Relaxed structures from a DFT study of interstitial Zn at the As core of the 90° Shockley partial in GaAs (F-43m)

They can include metastable forms and reference structures, such as a clean host or a free molecule. Learned potentials proposed many of the starting structures, and made any amorphous part.

The defect in the dipole's cell (As288Ga288Zn, charge +2), relaxed in r2SCAN:
577
Lattice="19.6274 -19.6999 0.0151 21.968 19.6999 -0.0305 0 0 16.0337" pbc="T T T"
As 10.981 -10.228 0.018
As 17.983 -10.233 0.005
Ga 20.305 -9.425 0.003
As 20.325 -6.969 0.004
As 27.183 -7.011 -0.004
Ga 22.641 -6.153 -0.001
Ga 29.484 -6.24 0.012
Ga 8.592 -6.113 0.018
As 29.509 -3.788 0.001
As 8.503 -3.659 0.018
As 22.752 -3.693 -0.003
As 36.198 -3.745 0.017
Ga 3.815 -2.869 0.015
Ga 18.188 -2.864 -0.002
As 18.529 -0.421 -0.001
Ga 1.126 0.416 0.013
As 21.14 2.873 -0.004
As 14.362 2.998 -0.01
Ga 30.597 3.595 0.027
Ga 16.642 3.75 -0.001
Ga 23.468 3.708 -0.006
As 30.613 6.085 0.042
As 16.711 6.185 0.005
As 23.581 6.162 -0.001
Ga 19.001 6.993 -0.001
Ga 25.907 6.976 0.003
As 12.134 9.405 -0.015
As 19.02 9.442 0.005
As 25.945 9.435 0.001
Ga 14.428 10.199 0.025
Ga 21.317 10.263 -0.004
Ga 28.268 10.26 0.011
As 21.28 12.719 -0.008
As 28.246 12.722 -0.004
Ga 16.669 13.486 0.009
Ga 23.584 13.54 -0.01
As 23.476 15.997 -0.022
Ga 18.843 16.799 -0.01
As 3.459 -0.418 0.075
Ga 7.912 0.396 0.058
As 14.395 12.644 0.065
Ga 31.811 -3.092 0.167
Ga 13.888 0.617 0.267
As 32.255 -0.694 0.591
Ga 11.645 0.607 1.303
As 34.506 -0.574 1.663
Ga 12.178 -6.044 1.943
As 12.24 -3.566 1.852
As 28.652 -0.535 1.945
Ga 24.314 0.425 1.93
Ga 39.32 0.45 1.934
As 10.974 2.928 1.895
Ga 34.614 3.927 1.906
Ga 8.711 7.003 1.944
As 17.024 -16.804 1.982
Ga 19.338 -15.969 2.01
As 19.188 -13.523 2.01
As 26.052 -13.51 1.987
Ga 14.559 -12.658 2.009
Ga 21.498 -12.71 2.009
As 21.444 -10.259 2.006
As 28.306 -10.266 1.987
As 14.492 -10.204 2.009
Ga 30.616 -9.522 2
Ga 9.808 -9.379 2.03
Ga 16.833 -9.401 2.013
Ga 23.746 -9.441 2.006
As 30.595 -7.092 2.006
As 23.757 -6.991 2.004
As 9.827 -6.892 2.018
As 16.849 -6.943 2.018
Ga 26.058 -6.199 2
Ga 19.186 -6.141 2.011
As 5.026 -3.672 2.028
As 19.304 -3.684 2.015
As 26.127 -3.745 1.996
Ga 28.424 -2.991 2.01
Ga 21.638 -2.855 2
Ga 14.683 -2.806 1.978
As 21.963 -0.408 1.982
Ga 17.497 0.413 2.03
As 4.248 2.869 1.998
As 17.717 2.869 2.003
As 24.636 2.87 1.986
Ga 20.017 3.701 2.003
Ga 27.004 3.669 2
Ga 6.504 3.75 1.96
Ga 13.215 3.816 1.968
As 27.087 6.135 2.001
As 13.273 6.235 2
As 20.126 6.157 2.003
As 34.136 6.264 2.003
Ga 29.43 6.941 2.042
Ga 15.575 6.98 2.009
Ga 22.432 6.988 2.003
As 15.58 9.419 2.024
As 22.47 9.446 2.003
As 29.462 9.426 2.015
Ga 17.866 10.241 2.009
Ga 24.783 10.271 2.003
As 17.827 12.696 2.009
As 24.761 12.731 1.998
Ga 20.118 13.514 1.998
Ga 27.079 13.568 2.003
As 20.011 15.973 1.981
Ga 22.295 16.81 1.981
As 21.983 19.272 1.98
Ga 32.879 -6.317 2.11
Ga 35.047 -3.055 2.054
Ga 7.347 -2.792 2.064
As 15.209 -0.398 2.059
Ga 4.657 0.422 2.064
As 32.801 -3.873 2.227
As 7.036 -0.34 2.203
As 31.618 2.636 2.168
Ga 30.872 0.277 2.402
Zn 33.785 1.553 2.6
As 11.756 -0.362 3.632
Ga 11.192 -2.748 3.913
As 38.22 -0.441 3.924
Ga 27.6 0.392 3.93
Ga 9.865 3.796 3.924
As 9.851 6.228 3.941
As 20.457 -16.822 4.02
Ga 15.943 -15.958 4.005
Ga 22.753 -15.993 4.022
As 15.698 -13.519 4.022
As 22.63 -13.545 4.014
Ga 18.038 -12.702 4.018
Ga 24.922 -12.726 4.007
As 24.868 -10.281 4.007
As 10.978 -10.243 4.032
As 17.981 -10.248 4.014
Ga 27.162 -9.49 3.997
Ga 13.309 -9.371 4.013
Ga 20.304 -9.436 4.012
As 27.15 -7.057 4.005
As 20.326 -6.981 4.01
As 13.323 -6.889 3.985
Ga 29.458 -6.354 4.013
Ga 22.638 -6.157 4.008
Ga 15.683 -6.101 4.022
Ga 8.67 -5.997 4.029
As 29.436 -3.938 4.004
As 22.745 -3.702 4.003
As 36.234 -3.749 4.047
As 15.776 -3.638 4.03
As 8.699 -3.493 4.032
Ga 3.79 -2.881 4.021
Ga 25.054 -2.886 4.001
Ga 18.157 -2.845 4.017
As 3.453 -0.425 4.018
As 25.31 -0.43 3.98
Ga 1.144 0.425 3.995
Ga 14.054 0.395 4.046
Ga 20.863 0.423 4.021
As 28.127 2.815 4.034
As 14.287 2.868 3.955
As 21.152 2.874 4.002
As 7.58 2.995 3.989
Ga 16.581 3.682 4
Ga 23.481 3.705 3.995
As 16.682 6.138 4.01
As 23.593 6.165 4
Ga 12.141 7.01 4.002
Ga 18.978 6.962 4.006
Ga 25.92 6.989 4.002
As 12.13 9.439 4.009
As 19.008 9.417 4.008
As 25.967 9.457 4.002
Ga 14.438 10.189 4.035
Ga 21.306 10.248 4.007
Ga 28.296 10.3 4.011
As 21.271 12.705 4.004
As 28.306 12.783 4
Ga 16.684 13.477 4.02
Ga 23.574 13.528 3.999
As 23.459 15.983 3.99
Ga 18.874 16.776 3.99
As 18.518 -0.404 4.074
Ga 35.972 0.452 4.149
As 35.464 2.912 4.055
As 30.595 6.068 4.066
Ga 32.911 6.977 4.066
As 14.418 12.625 4.074
Ga 31.64 -3.063 4.25
Ga 30.542 3.574 4.175
Ga 8.075 0.606 4.288
As 31.125 -0.662 4.753
Ga 10.313 0.596 5.329
As 28.832 -0.638 5.768
As 10.945 2.918 5.905
As 16.994 -16.82 6.042
Ga 19.315 -15.982 6.027
As 19.179 -13.533 6.027
As 26.052 -13.508 6.025
Ga 14.524 -12.683 6.034
Ga 21.491 -12.718 6.022
As 21.438 -10.265 6.019
As 28.311 -10.267 6.001
As 14.49 -10.223 6.009
Ga 30.612 -9.495 6.03
Ga 9.808 -9.378 6.037
Ga 16.826 -9.414 6.018
Ga 23.74 -9.446 6.01
As 30.601 -7.063 6.038
As 16.854 -6.959 6.01
As 23.751 -6.998 6.013
As 9.825 -6.894 6.031
Ga 26.054 -6.214 6.01
Ga 19.188 -6.149 6.013
Ga 12.173 -6.044 6.01
As 26.109 -3.766 6.011
As 5.001 -3.702 6.017
As 19.309 -3.695 6.009
As 12.227 -3.561 6.006
Ga 28.404 -3.042 5.988
Ga 35.079 -2.966 6.042
Ga 21.641 -2.865 6.01
Ga 7.307 -2.812 6.015
As 34.76 -0.486 5.967
As 21.967 -0.417 6.02
Ga 24.277 0.438 6.003
Ga 39.317 0.428 5.984
As 4.244 2.875 6.015
As 17.695 2.865 6.01
As 24.607 2.881 6.011
Ga 13.236 3.708 5.969
Ga 20.01 3.69 6.004
Ga 26.955 3.701 6.01
Ga 6.51 3.753 6.019
As 20.121 6.149 6.009
As 13.26 6.158 5.989
As 27.071 6.159 6.014
As 34.16 6.182 6.033
Ga 8.717 6.995 5.962
Ga 15.555 6.954 6.015
Ga 22.43 6.976 6.005
Ga 29.413 6.967 6.046
As 15.574 9.399 6.036
As 22.467 9.434 6.009
As 29.456 9.444 6.02
Ga 17.865 10.22 6.012
Ga 24.78 10.256 6.007
As 17.836 12.673 6.015
As 24.75 12.714 6.002
Ga 20.119 13.517 6.01
Ga 27.066 13.544 5.999
As 20.014 15.98 6.007
Ga 22.3 16.816 5.997
As 22.016 19.282 5.978
Ga 32.896 -6.304 6.092
Ga 14.639 -2.777 6.056
As 6.755 -0.404 6.095
Ga 4.478 0.413 6.056
Ga 17.321 0.421 6.07
Ga 34.184 3.737 6.106
As 32.862 -3.865 6.167
As 14.929 -0.33 6.196
As 31.89 2.823 6.174
Ga 32.511 0.442 6.447
As 10.199 -0.389 7.638
Ga 10.814 -2.774 7.914
As 25.486 -0.424 7.935
Ga 27.869 0.415 7.895
Ga 35.929 0.394 7.925
Ga 9.88 3.765 7.925
As 20.449 -16.825 8.035
Ga 22.742 -15.994 8.029
As 15.691 -13.518 8.034
As 22.635 -13.539 8.026
Ga 18.019 -12.698 8.032
Ga 24.918 -12.681 8.017
As 10.978 -10.237 8.041
As 17.976 -10.243 8.026
As 24.882 -10.239 8.016
Ga 13.314 -9.404 8.018
Ga 20.298 -9.43 8.023
Ga 27.186 -9.446 8.004
As 20.323 -6.973 8.022
As 27.197 -6.998 8.015
As 13.354 -6.937 7.99
Ga 22.64 -6.154 8.019
Ga 29.499 -6.216 8.034
Ga 8.591 -6.111 8.036
Ga 15.703 -6.134 8.018
As 29.55 -3.756 8.025
As 36.229 -3.796 8.024
As 8.502 -3.658 8.036
As 15.827 -3.681 8.011
As 22.753 -3.694 8.017
Ga 3.815 -2.871 8.036
Ga 18.185 -2.865 8.017
Ga 25.069 -2.868 8.009
As 18.526 -0.422 8.018
As 38.224 -0.436 7.977
Ga 20.841 0.426 8.003
As 35.451 2.835 8.029
As 7.637 2.875 7.999
As 21.135 2.874 8.015
As 28.169 2.854 7.986
As 14.362 2.997 8.006
Ga 16.643 3.749 8.015
Ga 23.462 3.711 8.013
Ga 37.763 3.732 8.014
As 30.595 6.111 8.05
As 9.846 6.199 7.961
As 16.712 6.185 8.02
As 23.578 6.165 8.016
Ga 12.143 6.97 7.991
Ga 19.002 6.993 8.015
Ga 25.904 6.979 8.021
Ga 32.923 6.982 8.037
As 12.135 9.402 8.002
As 19.021 9.441 8.021
As 25.943 9.437 8.018
Ga 14.429 10.194 8.041
Ga 21.318 10.261 8.015
Ga 28.267 10.26 8.026
As 21.281 12.717 8.015
As 28.245 12.723 8.012
Ga 16.684 13.456 8.016
Ga 23.584 13.539 8.01
As 23.476 15.995 8.004
Ga 18.851 16.795 8.009
As 3.462 -0.419 8.099
Ga 1.131 0.417 8.057
Ga 7.911 0.396 8.076
Ga 30.555 3.632 8.123
As 14.402 12.636 8.082
Ga 31.856 -3.033 8.223
Ga 13.887 0.617 8.283
As 32.413 -0.639 8.722
Ga 11.645 0.607 9.319
As 34.699 -0.617 9.774
As 12.24 -3.565 9.869
Ga 24.313 0.426 9.948
As 10.975 2.927 9.911
As 16.991 -16.811 10.025
Ga 19.301 -15.977 10.032
As 19.182 -13.528 10.029
As 26.053 -13.51 10.004
Ga 14.474 -12.726 10.035
Ga 21.491 -12.711 10.026
As 14.469 -10.251 10.026
As 21.445 -10.259 10.023
As 28.308 -10.266 10.004
Ga 30.616 -9.522 10.016
Ga 9.81 -9.374 10.048
Ga 16.808 -9.424 10.031
Ga 23.747 -9.435 10.022
As 30.602 -7.093 10.021
As 16.84 -6.959 10.035
As 23.766 -6.984 10.02
As 9.826 -6.889 10.034
Ga 26.07 -6.181 10.015
Ga 19.178 -6.149 10.028
Ga 12.177 -6.043 9.96
As 5.025 -3.674 10.048
As 19.299 -3.69 10.032
As 26.155 -3.723 10.011
Ga 35.095 -3.037 10.037
Ga 21.633 -2.857 10.016
Ga 28.455 -2.943 10.023
Ga 14.682 -2.806 9.995
As 28.766 -0.481 9.952
As 21.962 -0.409 10
Ga 17.495 0.414 10.047
Ga 39.279 0.435 9.998
As 4.25 2.868 10.016
As 17.716 2.871 10.021
As 24.628 2.873 10.005
Ga 34.142 3.591 10.026
Ga 20.016 3.704 10.023
Ga 26.993 3.672 10.018
Ga 6.505 3.75 9.976
Ga 13.216 3.815 9.984
As 27.083 6.14 10.019
As 34.102 6.087 10.014
As 13.274 6.233 10.017
As 20.125 6.16 10.023
Ga 8.711 7.003 9.96
Ga 15.576 6.978 10.025
Ga 22.432 6.989 10.023
As 15.582 9.414 10.04
As 22.469 9.446 10.023
As 29.46 9.437 10.032
Ga 17.868 10.238 10.029
Ga 24.783 10.271 10.022
As 17.829 12.689 10.032
As 24.759 12.731 10.018
Ga 20.114 13.52 10.019
Ga 27.078 13.565 10.022
As 20.004 15.977 10.011
Ga 22.286 16.814 10.004
As 21.959 19.272 10.007
Ga 32.884 -6.319 10.126
Ga 7.345 -2.793 10.083
As 15.207 -0.398 10.076
Ga 4.656 0.421 10.089
As 31.702 2.77 10.149
Ga 29.423 6.955 10.059
As 32.848 -3.884 10.243
As 7.035 -0.341 10.222
Ga 31.004 0.398 10.435
As 11.756 -0.361 11.648
Ga 11.192 -2.748 11.93
As 38.069 -0.426 11.934
Ga 27.63 0.398 11.914
Ga 35.693 0.426 11.895
Ga 9.866 3.795 11.94
As 20.456 -16.824 12.027
Ga 22.75 -15.994 12.035
As 15.688 -13.53 12.026
As 22.629 -13.545 12.029
Ga 18.016 -12.706 12.028
Ga 24.921 -12.725 12.022
As 17.978 -10.252 12.028
As 24.868 -10.28 12.022
As 10.98 -10.247 12.042
Ga 27.163 -9.488 12.012
Ga 13.305 -9.373 12.018
Ga 20.299 -9.436 12.026
As 27.152 -7.054 12.018
As 20.327 -6.981 12.025
As 13.323 -6.89 11.999
Ga 29.459 -6.352 12.022
Ga 22.639 -6.155 12.021
Ga 15.681 -6.102 12.036
Ga 8.67 -5.995 12.045
As 29.446 -3.935 12.007
As 22.75 -3.699 12.016
As 15.775 -3.639 12.045
As 8.7 -3.492 12.049
Ga 3.784 -2.881 12.04
Ga 25.06 -2.88 12.009
Ga 18.156 -2.845 12.032
As 3.443 -0.426 12.038
As 25.334 -0.425 11.986
Ga 1.128 0.419 12.018
Ga 20.862 0.424 12.037
As 28.141 2.823 12.04
As 14.288 2.868 11.973
As 21.153 2.875 12.021
As 35.425 2.87 12.001
As 7.582 2.993 12.005
Ga 16.581 3.683 12.019
Ga 23.482 3.705 12.015
Ga 37.765 3.718 11.982
As 16.682 6.139 12.029
As 9.851 6.226 11.957
As 23.594 6.166 12.02
Ga 12.141 7.007 12.018
Ga 18.977 6.966 12.027
Ga 25.921 6.989 12.022
Ga 32.93 6.967 12.014
As 12.13 9.435 12.023
As 19.006 9.422 12.032
As 25.968 9.457 12.022
Ga 21.304 10.251 12.027
Ga 28.297 10.3 12.031
As 21.267 12.708 12.024
As 28.306 12.783 12.02
Ga 16.68 13.481 12.042
Ga 23.569 13.53 12.019
As 23.452 15.985 12.011
Ga 18.844 16.818 12.004
As 36.227 -3.763 12.061
As 18.517 -0.403 12.09
Ga 14.054 0.396 12.063
Ga 30.547 3.623 12.128
As 30.594 6.104 12.086
Ga 14.438 10.181 12.05
As 14.421 12.611 12.087
Ga 31.654 -3.066 12.237
Ga 8.077 0.605 12.305
As 31.129 -0.659 12.729
Ga 10.315 0.596 13.346
As 28.842 -0.64 13.765
As 34.754 -0.464 13.936
Ga 39.245 0.419 13.949
As 10.945 2.919 13.922
As 16.995 -16.819 14.002
Ga 19.309 -15.985 14.026
As 19.178 -13.534 14.033
As 26.051 -13.509 14.04
Ga 14.525 -12.676 14.023
Ga 21.489 -12.718 14.034
As 21.438 -10.265 14.032
As 28.309 -10.27 14.016
As 14.492 -10.217 14.018
Ga 30.609 -9.499 14.043
Ga 9.81 -9.377 14.041
Ga 16.828 -9.41 14.029
Ga 23.739 -9.447 14.024
As 30.596 -7.068 14.05
As 16.856 -6.956 14.025
As 23.75 -6.998 14.027
As 9.826 -6.893 14.046
Ga 26.053 -6.214 14.023
Ga 19.19 -6.147 14.027
Ga 12.174 -6.043 14.022
As 26.109 -3.766 14.02
As 5.001 -3.703 14.033
As 19.311 -3.694 14.023
As 12.228 -3.56 14.022
Ga 28.404 -3.044 13.986
Ga 21.644 -2.863 14.022
Ga 35.057 -2.935 14.04
Ga 7.308 -2.812 14.031
As 21.974 -0.416 14.03
Ga 24.286 0.437 14.005
As 4.245 2.874 14.027
As 17.696 2.866 14.028
As 24.619 2.881 14.027
Ga 13.235 3.709 13.987
Ga 20.01 3.69 14.022
Ga 26.973 3.697 14.019
Ga 34.218 3.73 14.008
Ga 6.51 3.752 14.034
As 20.121 6.15 14.028
As 13.26 6.159 14.007
As 27.077 6.156 14.035
As 34.165 6.179 14.012
Ga 8.716 6.992 13.978
Ga 15.555 6.955 14.034
Ga 22.431 6.977 14.023
As 22.467 9.435 14.026
As 29.458 9.444 14.045
Ga 17.86 10.231 14.037
Ga 24.78 10.256 14.024
As 17.826 12.686 14.043
As 24.75 12.714 14.019
Ga 20.11 13.529 14.026
Ga 27.066 13.544 14.016
As 19.996 15.991 14.015
Ga 22.284 16.824 14.013
As 21.969 19.285 13.989
Ga 32.892 -6.315 14.096
Ga 14.639 -2.777 14.072
As 6.756 -0.404 14.111
Ga 4.479 0.412 14.068
Ga 17.321 0.421 14.087
As 31.918 2.815 14.13
Ga 29.418 6.967 14.068
As 15.573 9.4 14.055
As 32.857 -3.88 14.163
As 14.929 -0.329 14.213
Ga 32.505 0.425 14.4
As 10.2 -0.39 15.654
Ga 10.815 -2.774 15.93
As 25.481 -0.427 15.944
Ga 27.865 0.405 15.889
Ga 35.902 0.377 15.899
Ga 9.88 3.766 15.942
As 20.452 -16.825 16.035
Ga 22.745 -15.995 16.041
Ga 15.883 -15.943 16.009
As 15.71 -13.498 16.03
As 22.633 -13.541 16.039
Ga 18.039 -12.686 16.038
Ga 24.916 -12.685 16.032
As 24.877 -10.244 16.031
Ga 27.18 -9.456 16.02
Ga 13.32 -9.396 16.022
As 13.356 -6.931 16.006
Ga 15.707 -6.13 16.031
As 15.83 -3.678 16.027
Ga 25.068 -2.872 16.019
As 38.204 -0.431 15.995
Ga 20.846 0.425 16.015
As 28.191 2.843 16.005
As 7.636 2.875 16.015
As 35.529 2.859 15.95
As 9.845 6.2 15.977
Ga 12.143 6.973 16.008
Ga 32.924 6.996 15.983
